Relaxed crystal structures

Mn6CoOs (Cmmm), relaxed in r2SCAN:
{"group": "Cmmm", "cell": {"a": 6.69, "b": 8.027, "c": 4.007}, "sites": [["Mn", "4e", 0.25, 0.25, 0], ["Mn", "4h", 0.2327, 0, 0.5], ["Mn", "4j", 0, 0.262, 0.5], ["Co", "2a", 0, 0, 0], ["Os", "2b", 0.5, 0, 0]]}

Mn6RuRh (P4/mmm), relaxed in r2SCAN:
{"group": "P4/mmm", "cell": {"a": 5.615, "c": 3.55}, "sites": [["Mn", "2e", 0, 0.5, 0.5], ["Mn", "4j", 0.2499, 0.2499, 0], ["Ru", "1b", 0, 0, 0.5], ["Rh", "1d", 0.5, 0.5, 0.5]]}

Mn6FeRh (P4/mmm), relaxed in r2SCAN:
{"group": "P4/mmm", "cell": {"a": 5.435, "c": 3.693}, "sites": [["Mn", "2e", 0, 0.5, 0.5], ["Mn", "4j", 0.247, 0.247, 0], ["Fe", "1b", 0, 0, 0.5], ["Rh", "1d", 0.5, 0.5, 0.5]]}

Mn3Ru (Fm-3m), relaxed in r2SCAN:
{"group": "Fm-3m", "cell": {"a": 6.073}, "sites": [["Mn", "4b", 0.5, 0.5, 0.5], ["Mn", "8c", 0.25, 0.25, 0.25], ["Ru", "4a", 0, 0, 0]]}
